Relaxed structures from a DFT study of Cu-Al divacancy in Cu3Al (Pmmn)

They can include metastable forms and reference structures, such as a clean host or a free molecule. Learned potentials proposed many of the starting structures, and made any amorphous part.

A periodic cell (Al31Cu95), relaxed in r2SCAN:
126
Lattice="8.3747 0 8.9542 8.3747 0 -8.9542 8.3747 10.2772 0" pbc="T T T"
Al 10.461 2.565 -7.456
Al 14.669 7.721 -7.445
Cu 8.376 2.504 -6.004
Cu 12.579 2.579 -5.972
Al 12.567 5.145 -5.975
Cu 12.562 7.713 -5.967
Cu 16.751 7.754 -5.97
Cu 6.265 1.296 -5.224
Cu 10.486 1.296 -5.225
Cu 10.468 3.853 -5.21
Cu 14.664 3.866 -5.208
Cu 10.466 6.416 -5.213
Cu 14.667 6.437 -5.209
Cu 14.694 9.023 -5.21
Cu 18.808 9.023 -5.21
Al 8.375 1.13 -3.874
Cu 8.376 3.787 -3.771
Cu 16.75 6.429 -3.758
Cu 12.583 1.289 -3.744
Cu 12.57 3.85 -3.746
Cu 12.565 6.436 -3.743
Cu 16.751 8.949 -3.702
Cu 12.551 8.988 -3.744
Cu 6.309 0.006 -3
Cu 10.442 0.006 -3
Al 6.237 2.572 -2.951
Al 10.514 2.571 -2.952
Al 14.667 2.58 -2.976
Cu 10.468 5.127 -2.989
Cu 14.654 5.151 -2.983
Al 10.459 7.696 -2.98
Al 14.658 7.728 -2.971
Al 18.843 7.728 -2.971
Cu 8.377 2.471 -1.558
Al 4.192 0.001 -1.506
Al 12.56 0.001 -1.506
Cu 4.161 2.574 -1.477
Cu 12.59 2.574 -1.477
Cu 16.75 2.578 -1.493
Al 8.376 5.1 -1.528
Al 12.559 5.139 -1.496
Al 16.75 5.156 -1.514
Cu 8.376 7.693 -1.49
Cu 12.55 7.709 -1.488
Cu 16.75 7.75 -1.477
Cu 20.951 7.709 -1.488
Cu 14.683 9.017 -0.751
Cu 18.818 9.018 -0.751
Cu 2.089 1.278 -0.731
Cu 6.296 1.269 -0.742
Cu 10.456 1.267 -0.742
Cu 14.662 1.278 -0.731
Cu 6.289 3.841 -0.73
Cu 10.463 3.841 -0.73
Cu 14.667 3.873 -0.726
Cu 18.834 3.873 -0.726
Cu 6.294 6.406 -0.729
Cu 10.458 6.405 -0.729
Cu 14.657 6.437 -0.735
Cu 18.844 6.437 -0.734
Cu 10.465 8.994 -0.731
Cu 23.036 8.995 -0.731
Cu 4.188 1.288 0.735
Cu 8.376 1.266 0.689
Cu 12.563 1.288 0.735
Cu 16.75 1.282 0.74
Cu 4.19 3.849 0.736
Cu 8.376 3.823 0.7
Cu 12.561 3.848 0.736
Cu 16.75 3.865 0.724
Cu 8.376 6.407 0.722
Cu 12.559 6.438 0.735
Cu 16.75 6.441 0.726
Cu 20.943 6.439 0.735
Cu 12.564 8.992 0.731
Cu 16.751 9.012 0.712
Cu 20.937 8.992 0.731
Cu 8.376 8.987 0.753
Cu 2.062 0.003 1.504
Cu 6.292 0.002 1.468
Cu 10.46 0.002 1.468
Cu 14.691 0.004 1.505
Al 6.293 2.563 1.495
Al 10.458 2.563 1.495
Al 14.665 2.565 1.498
Cu 6.283 5.137 1.494
Cu 10.469 5.137 1.493
Cu 14.653 5.145 1.492
Cu 18.848 5.145 1.492
Al 10.458 7.721 1.508
Al 14.664 7.719 1.492
Al 18.838 7.719 1.492
Al 4.187 -0.001 2.972
Al 8.376 0.002 2.967
Al 12.565 -0.001 2.972
Cu 8.376 2.571 2.987
Cu 12.546 2.578 2.983
Al 8.376 5.143 2.955
Al 12.56 5.145 2.979
Al 16.75 5.12 2.964
Cu 12.564 7.713 2.987
Cu 16.75 7.703 2.998
Cu 6.289 1.28 3.736
Cu 10.462 1.28 3.736
Cu 10.462 3.866 3.745
Cu 14.658 3.854 3.744
Cu 10.46 6.437 3.745
Cu 14.66 6.416 3.741
Cu 14.662 9 3.734
Cu 18.839 8.999 3.734
Cu 8.376 1.294 5.213
Cu 12.543 1.288 5.21
Cu 8.376 3.869 5.203
Cu 12.555 3.85 5.208
Cu 12.561 6.436 5.211
Cu 16.75 6.397 5.205
Cu 12.575 8.988 5.209
Cu 16.75 8.984 5.215
Cu 6.29 0 5.965
Cu 10.462 0 5.965
Al 10.459 2.58 5.978
Cu 14.659 5.128 5.966
Cu 10.472 5.151 5.971
Al 14.667 7.697 5.974
Al 12.567 5.139 7.458
Al 16.75 10.274 7.463

A periodic cell (Al31Cu95), relaxed in r2SCAN:
126
Lattice="8.3747 0 8.9542 8.3747 0 -8.9542 8.3747 10.2772 0" pbc="T T T"
Al 10.484 2.535 -7.404
Al 14.676 7.712 -7.443
Cu 8.414 2.534 -5.95
Al 12.577 5.134 -5.968
Cu 12.58 7.709 -5.964
Cu 16.788 7.737 -5.95
Cu 16.807 10.274 -5.976
Cu 12.568 2.558 -5.946
Cu 6.316 1.27 -5.206
Cu 10.486 3.855 -5.211
Cu 14.679 3.862 -5.201
Cu 10.484 6.428 -5.202
Cu 14.673 6.424 -5.202
Cu 14.691 9.002 -5.207
Cu 8.404 1.259 -3.765
Cu 8.396 3.825 -3.751
Cu 16.771 6.447 -3.75
Cu 16.779 9.012 -3.765
Cu 12.566 1.273 -3.749
Cu 12.574 3.832 -3.745
Cu 12.578 6.422 -3.737
Cu 12.578 8.983 -3.736
Cu 18.861 10.275 -3.061
Al 10.482 2.538 -3.034
Al 6.298 2.564 -2.969
Al 14.672 2.567 -2.971
Cu 10.484 5.126 -2.986
Cu 14.672 5.138 -2.983
Al 10.485 7.693 -2.971
Al 14.673 7.708 -2.969
Al 18.857 7.734 -3.033
Cu 14.663 10.275 -2.985
Cu 4.202 2.563 -1.471
Cu 8.395 2.563 -1.495
Cu 12.575 2.566 -1.493
Cu 16.765 2.563 -1.474
Al 8.395 5.136 -1.508
Al 12.575 5.138 -1.5
Al 16.769 5.136 -1.508
Cu 8.391 7.709 -1.474
Cu 12.577 7.709 -1.471
Cu 16.77 7.708 -1.495
Cu 20.95 7.706 -1.493
Al 12.571 10.275 -1.477
Al 16.772 10.275 -1.516
Al 20.956 10.275 -1.513
Cu 2.107 1.288 -0.741
Cu 6.296 1.275 -0.726
Cu 10.486 1.282 -0.748
Cu 14.678 1.277 -0.725
Cu 6.3 3.859 -0.726
Cu 10.483 3.855 -0.74
Cu 14.674 3.856 -0.723
Cu 18.859 3.85 -0.711
Cu 6.299 6.415 -0.723
Cu 10.484 6.421 -0.711
Cu 14.675 6.413 -0.726
Cu 18.858 6.417 -0.74
Cu 10.482 8.983 -0.741
Cu 14.671 8.997 -0.726
Cu 18.861 8.99 -0.748
Cu 23.052 8.995 -0.725
Cu 8.399 1.291 0.727
Cu 12.574 1.289 0.73
Cu 4.203 3.844 0.745
Cu 12.574 3.849 0.736
Cu 16.77 3.848 0.736
Cu 8.395 3.854 0.734
Cu 8.396 6.424 0.735
Cu 12.578 6.428 0.746
Cu 16.769 6.418 0.734
Cu 20.949 6.422 0.736
Cu 16.773 8.981 0.728
Cu 20.948 8.983 0.73
Cu 4.189 1.284 0.777
Cu 16.777 1.283 0.774
Cu 8.403 8.988 0.774
Cu 12.564 8.988 0.777
Al 6.301 2.566 1.508
Al 10.485 2.575 1.503
Al 14.676 2.56 1.511
Cu 6.298 5.139 1.506
Cu 10.486 5.144 1.504
Cu 14.673 5.133 1.506
Cu 18.86 5.128 1.504
Al 10.484 7.737 1.55
Al 14.675 7.706 1.508
Al 18.86 7.697 1.503
Cu 10.472 10.274 1.455
Cu 14.674 10.275 1.497
Cu 18.857 10.275 1.479
Cu 23.052 10.275 1.499
Cu 8.392 2.571 2.986
Cu 12.579 2.563 2.99
Al 12.577 5.138 2.986
Al 16.77 5.119 2.982
Al 8.396 5.153 2.982
Cu 12.568 7.714 3.008
Cu 16.767 7.701 2.986
Al 12.507 10.275 3.018
Al 16.758 10.275 2.976
Al 20.95 10.275 2.979
Cu 6.29 1.279 3.744
Cu 10.481 1.274 3.743
Cu 10.486 6.417 3.744
Cu 14.665 8.993 3.744
Cu 18.856 8.998 3.743
Cu 10.484 3.844 3.752
Cu 14.673 3.848 3.752
Cu 14.679 6.41 3.753
Cu 8.393 1.292 5.216
Cu 12.578 1.289 5.218
Cu 12.578 3.85 5.217
Cu 8.392 3.854 5.213
Cu 12.574 6.44 5.209
Cu 16.767 6.418 5.213
Cu 12.566 8.999 5.205
Cu 16.768 8.98 5.216
Al 10.485 2.579 5.984
Cu 10.484 5.146 5.968
Cu 14.672 5.134 5.972
Al 14.673 7.705 5.983
Cu 14.692 10.275 5.974
Cu 18.859 10.275 5.967
Al 12.575 5.134 7.455
Al 16.773 10.274 7.474

A periodic cell (Al31Cu95), relaxed in r2SCAN:
126
Lattice="8.3747 0 8.9542 8.3747 0 -8.9542 8.3747 10.2772 0" pbc="T T T"
Al 10.46 2.559 -7.428
Al 14.666 7.719 -7.428
Cu 12.575 2.569 -5.966
Al 12.563 5.139 -5.968
Cu 12.551 7.709 -5.966
Cu 8.375 2.444 -5.892
Cu 16.75 7.835 -5.889
Cu 6.287 1.257 -5.21
Cu 10.464 1.257 -5.21
Cu 10.46 3.828 -5.197
Cu 14.663 3.873 -5.205
Cu 10.463 6.405 -5.205
Cu 14.666 6.45 -5.197
Cu 14.661 9.021 -5.21
Cu 18.839 9.021 -5.21
Cu 16.751 10.276 -4.463
Cu 12.575 1.294 -3.742
Cu 8.376 3.838 -3.741
Cu 12.562 3.847 -3.737
Cu 12.564 6.431 -3.737
Cu 16.75 6.44 -3.741
Cu 12.551 8.984 -3.742
Cu 6.273 0 -3.021
Cu 10.478 0 -3.022
Al 6.328 2.531 -2.998
Al 10.423 2.531 -2.998
Al 14.661 2.577 -2.965
Cu 10.462 5.125 -2.982
Cu 14.664 5.152 -2.982
Al 10.465 7.7 -2.965
Al 14.703 7.747 -2.998
Al 18.798 7.747 -2.998
Al 8.376 0 -1.656
Al 4.183 0 -1.499
Al 12.568 0 -1.5
Cu 4.193 2.568 -1.491
Cu 8.375 2.593 -1.471
Cu 12.558 2.569 -1.491
Cu 16.75 2.569 -1.479
Al 8.376 5.146 -1.499
Al 12.563 5.139 -1.499
Al 16.75 5.132 -1.499
Cu 8.376 7.709 -1.48
Cu 12.568 7.709 -1.491
Cu 16.75 7.685 -1.471
Cu 20.933 7.709 -1.491
Cu 6.307 1.271 -0.771
Cu 10.444 1.271 -0.771
Cu 14.682 9.007 -0.77
Cu 18.819 9.007 -0.771
Cu 2.088 1.281 -0.714
Cu 14.663 1.281 -0.714
Cu 6.282 3.854 -0.734
Cu 10.468 3.853 -0.734
Cu 14.661 3.86 -0.717
Cu 18.839 3.86 -0.717
Cu 6.287 6.418 -0.717
Cu 10.464 6.418 -0.717
Cu 14.657 6.424 -0.734
Cu 18.843 6.424 -0.734
Cu 10.463 8.997 -0.714
Cu 23.038 8.997 -0.714
Cu 4.198 1.293 0.729
Cu 8.376 1.281 0.708
Cu 12.553 1.293 0.729
Cu 4.189 3.847 0.739
Cu 12.563 3.847 0.739
Cu 16.75 3.837 0.744
Cu 8.375 6.441 0.744
Cu 12.563 6.431 0.739
Cu 20.937 6.431 0.738
Cu 12.573 8.985 0.729
Cu 16.75 8.998 0.708
Cu 20.928 8.985 0.729
Cu 16.75 1.278 0.778
Cu 8.375 3.87 0.757
Cu 16.75 6.408 0.756
Cu 8.376 8.999 0.777
Cu 2.071 0 1.515
Cu 6.291 0 1.472
Cu 10.46 0 1.471
Cu 14.68 0 1.516
Al 6.29 2.565 1.491
Al 10.461 2.565 1.491
Al 14.666 2.558 1.526
Cu 6.281 5.143 1.502
Cu 10.47 5.143 1.502
Cu 14.656 5.135 1.502
Cu 18.844 5.135 1.502
Al 10.46 7.719 1.526
Al 14.665 7.713 1.491
Al 18.835 7.713 1.491
Al 4.207 0 2.969
Al 8.376 0 2.965
Al 12.544 0 2.969
Cu 8.376 2.582 2.985
Cu 12.551 2.568 2.988
Al 12.563 5.139 2.986
Al 16.75 5.088 2.985
Al 8.375 5.191 2.985
Cu 12.575 7.709 2.988
Cu 16.75 7.696 2.985
Cu 6.291 1.285 3.745
Cu 10.46 1.284 3.745
Cu 10.462 3.873 3.749
Cu 14.663 6.405 3.749
Cu 14.666 8.993 3.744
Cu 18.835 8.993 3.744
Cu 14.665 3.828 3.757
Cu 10.46 6.449 3.757
Cu 8.376 1.287 5.218
Cu 12.55 1.294 5.212
Cu 8.376 3.845 5.207
Cu 12.564 3.847 5.217
Cu 12.562 6.431 5.217
Cu 16.75 6.432 5.207
Cu 12.575 8.984 5.212
Cu 16.75 8.991 5.218
Cu 6.287 0 5.976
Cu 10.464 0 5.976
Al 10.465 2.577 5.989
Cu 14.664 5.126 5.972
Cu 10.462 5.152 5.972
Al 14.661 7.701 5.989
Al 8.376 0 7.475
Al 12.563 5.139 7.455

A periodic cell (Al31Cu95), relaxed in r2SCAN:
126
Lattice="8.3747 0 8.9542 8.3747 0 -8.9542 8.3747 10.2772 0" pbc="T T T"
Al 10.468 2.562 -7.519
Al 14.658 7.721 -7.448
Cu 8.387 2.505 -5.989
Cu 12.55 2.505 -5.989
Al 12.557 5.118 -5.98
Cu 12.553 7.702 -5.963
Cu 16.739 7.753 -5.984
Al 10.468 1.112 -5.252
Cu 6.316 1.269 -5.215
Cu 10.468 3.785 -5.217
Cu 14.648 3.852 -5.209
Cu 10.468 6.39 -5.207
Cu 14.653 6.422 -5.21
Cu 18.843 8.947 -5.238
Cu 14.676 9.005 -5.218
Cu 8.379 1.291 -3.751
Cu 12.558 1.291 -3.751
Cu 8.377 3.831 -3.759
Cu 12.559 3.831 -3.758
Cu 12.567 6.417 -3.75
Cu 16.751 6.462 -3.762
Cu 16.747 9.027 -3.773
Cu 12.56 8.986 -3.739
Cu 6.292 0.006 -3.007
Cu 10.468 0.004 -3.012
Al 6.28 2.573 -2.975
Al 14.657 2.573 -2.975
Cu 10.468 5.125 -2.998
Cu 14.656 5.144 -2.986
Al 10.468 7.692 -2.984
Al 14.661 7.718 -2.981
Al 18.843 7.728 -2.984
Al 10.468 2.583 -2.913
Al 4.19 0 -1.5
Al 8.373 0.003 -1.501
Al 12.563 0.003 -1.501
Cu 4.185 2.576 -1.494
Cu 8.362 2.571 -1.468
Cu 12.575 2.571 -1.468
Cu 16.752 2.576 -1.494
Al 8.375 5.13 -1.509
Al 12.562 5.13 -1.509
Al 16.747 5.15 -1.512
Cu 8.373 7.703 -1.494
Cu 12.563 7.703 -1.494
Cu 16.746 7.713 -1.48
Cu 20.94 7.713 -1.48
Cu 2.094 1.266 -0.742
Cu 6.277 1.278 -0.732
Cu 10.468 1.275 -0.73
Cu 14.66 1.278 -0.732
Cu 6.273 3.861 -0.725
Cu 10.468 3.864 -0.709
Cu 14.664 3.861 -0.725
Cu 18.843 3.871 -0.747
Cu 6.286 6.425 -0.728
Cu 10.468 6.417 -0.735
Cu 14.65 6.425 -0.728
Cu 18.843 6.427 -0.735
Cu 10.468 8.994 -0.738
Cu 14.657 9.004 -0.735
Cu 18.843 9.001 -0.746
Cu 23.029 9.004 -0.735
Cu 4.192 1.277 0.742
Cu 8.376 1.289 0.743
Cu 12.56 1.289 0.742
Cu 16.744 1.277 0.742
Cu 4.188 3.852 0.727
Cu 8.367 3.853 0.744
Cu 12.57 3.853 0.744
Cu 16.749 3.852 0.727
Cu 8.375 6.426 0.728
Cu 12.561 6.427 0.728
Cu 16.746 6.424 0.74
Cu 20.94 6.424 0.74
Cu 8.368 8.99 0.743
Cu 12.569 8.99 0.743
Cu 16.755 8.986 0.739
Cu 20.931 8.986 0.739
Cu 6.25 0 1.508
Cu 14.687 0 1.508
Al 6.272 2.557 1.507
Al 10.468 2.579 1.508
Al 14.665 2.557 1.507
Cu 6.278 5.139 1.499
Cu 10.468 5.149 1.499
Cu 14.659 5.139 1.499
Cu 18.843 5.125 1.498
Al 10.468 7.727 1.498
Al 14.654 7.721 1.506
Al 18.843 7.695 1.501
Cu 10.468 10.261 1.491
Cu 18.843 10.276 1.492
Al 8.365 0.001 2.98
Al 12.572 0.001 2.98
Cu 8.374 2.573 2.991
Cu 12.563 2.573 2.991
Al 16.754 5.118 2.974
Al 8.372 5.153 2.973
Al 12.565 5.153 2.974
Cu 16.758 7.702 2.991
Cu 12.573 7.754 2.971
Cu 6.247 1.269 3.74
Cu 10.468 1.283 3.742
Cu 14.664 3.852 3.746
Cu 10.468 6.426 3.736
Cu 14.658 6.422 3.744
Cu 14.636 9.005 3.736
Cu 18.843 8.995 3.74
Cu 10.468 3.87 3.75
Cu 8.374 1.295 5.213
Cu 12.562 1.296 5.213
Cu 8.371 3.867 5.202
Cu 12.566 3.867 5.202
Cu 16.744 6.417 5.204
Cu 12.561 6.462 5.192
Cu 12.564 9.027 5.181
Cu 16.751 8.986 5.215
Cu 6.271 0.006 5.947
Al 10.468 2.581 5.975
Cu 14.655 5.144 5.968
Cu 10.468 5.156 5.962
Al 14.65 7.718 5.974
Cu 18.843 10.276 5.959
Al 12.565 5.15 7.442
Al 8.372 0 7.454

A periodic cell (Al31Cu95), relaxed in r2SCAN:
126
Lattice="8.3747 0 8.9542 8.3747 0 -8.9542 8.3747 10.2772 0" pbc="T T T"
Al 14.666 7.728 -7.45
Cu 12.516 2.547 -5.986
Cu 8.329 2.578 -5.983
Al 12.55 5.111 -5.983
Cu 12.556 7.697 -5.973
Cu 16.749 7.757 -5.976
Al 10.303 1.25 -5.38
Cu 6.298 1.268 -5.219
Cu 10.45 3.818 -5.241
Cu 14.657 3.861 -5.207
Cu 10.467 6.407 -5.207
Cu 14.656 6.422 -5.218
Cu 14.671 9.005 -5.22
Cu 18.845 8.998 -5.237
Cu 8.361 1.294 -3.758
Cu 12.531 1.295 -3.779
Cu 12.552 3.846 -3.752
Cu 12.563 6.43 -3.754
Cu 16.75 6.449 -3.757
Cu 16.754 9.023 -3.782
Cu 8.367 3.848 -3.749
Cu 12.559 8.992 -3.745
Cu 6.292 0.002 -3.011
Cu 10.45 0.028 -3.042
Al 6.274 2.569 -2.979
Al 14.652 2.574 -2.973
Cu 10.465 5.138 -2.997
Cu 14.654 5.145 -2.99
Al 10.467 7.705 -2.972
Al 14.667 7.719 -2.989
Al 18.84 7.73 -2.985
Al 10.461 2.59 -2.941
Al 4.186 0.007 -1.501
Cu 4.176 2.569 -1.468
Cu 8.37 2.574 -1.478
Cu 12.565 2.565 -1.49
Cu 16.757 2.568 -1.457
Al 8.377 5.144 -1.507
Al 12.558 5.138 -1.508
Al 16.755 5.13 -1.502
Cu 8.375 7.717 -1.485
Cu 12.569 7.707 -1.501
Cu 16.754 7.697 -1.487
Cu 20.94 7.703 -1.491
Al 16.756 10.272 -1.512
Al 20.926 10.274 -1.521
Cu 2.091 1.306 -0.69
Cu 6.291 1.28 -0.746
Cu 10.464 1.272 -0.738
Cu 14.661 1.278 -0.725
Cu 18.841 3.84 -0.71
Cu 6.283 3.86 -0.732
Cu 10.467 3.866 -0.719
Cu 14.656 3.857 -0.73
Cu 6.283 6.421 -0.724
Cu 10.467 6.426 -0.732
Cu 14.66 6.415 -0.736
Cu 18.846 6.409 -0.726
Cu 10.473 9.006 -0.729
Cu 14.669 8.999 -0.749
Cu 18.84 8.993 -0.748
Cu 23.037 9.007 -0.724
Cu 4.186 1.292 0.73
Cu 8.375 1.29 0.735
Cu 12.558 1.282 0.728
Cu 4.169 3.832 0.741
Cu 12.563 3.843 0.737
Cu 16.772 3.831 0.742
Cu 8.37 3.858 0.74
Cu 8.379 6.437 0.727
Cu 12.563 6.424 0.727
Cu 16.757 6.402 0.735
Cu 20.938 6.42 0.739
Cu 12.587 8.974 0.711
Cu 16.762 8.974 0.729
Cu 20.929 8.981 0.724
Cu 16.797 1.288 0.809
Cu 8.388 9.013 0.768
Cu 14.689 0.002 1.508
Al 6.275 2.573 1.503
Al 10.462 2.569 1.503
Al 14.655 2.551 1.5
Cu 6.286 5.147 1.495
Cu 10.468 5.142 1.495
Cu 14.651 5.127 1.495
Cu 18.846 5.083 1.496
Al 10.47 7.715 1.504
Al 14.67 7.697 1.493
Al 18.843 7.69 1.502
Cu 10.493 10.27 1.463
Cu 14.683 10.271 1.477
Cu 18.842 10.272 1.489
Al 12.605 10.255 2.937
Cu 8.371 2.571 2.994
Cu 12.553 2.567 2.989
Al 12.551 5.141 2.981
Al 16.754 5.13 2.968
Al 8.378 5.154 2.975
Cu 12.578 7.701 2.975
Cu 16.756 7.705 2.985
Al 16.757 10.276 2.982
Al 20.942 10.273 2.971
Cu 6.282 1.28 3.747
Cu 10.468 1.281 3.747
Cu 10.46 3.865 3.749
Cu 14.636 3.861 3.749
Cu 10.463 6.436 3.736
Cu 14.66 6.413 3.746
Cu 14.671 8.991 3.744
Cu 18.847 8.99 3.741
Cu 8.376 1.297 5.229
Cu 12.554 1.291 5.217
Cu 12.553 3.847 5.221
Cu 8.375 3.861 5.216
Cu 12.559 6.433 5.211
Cu 16.749 6.424 5.202
Cu 12.569 8.993 5.197
Cu 16.753 8.993 5.222
Cu 6.282 0.005 5.971
Cu 10.465 0.002 5.965
Al 10.462 2.576 5.994
Cu 14.652 5.141 5.973
Cu 10.466 5.155 5.957
Al 14.658 7.708 5.982
Al 8.384 0.014 7.486
Al 12.557 5.13 7.462
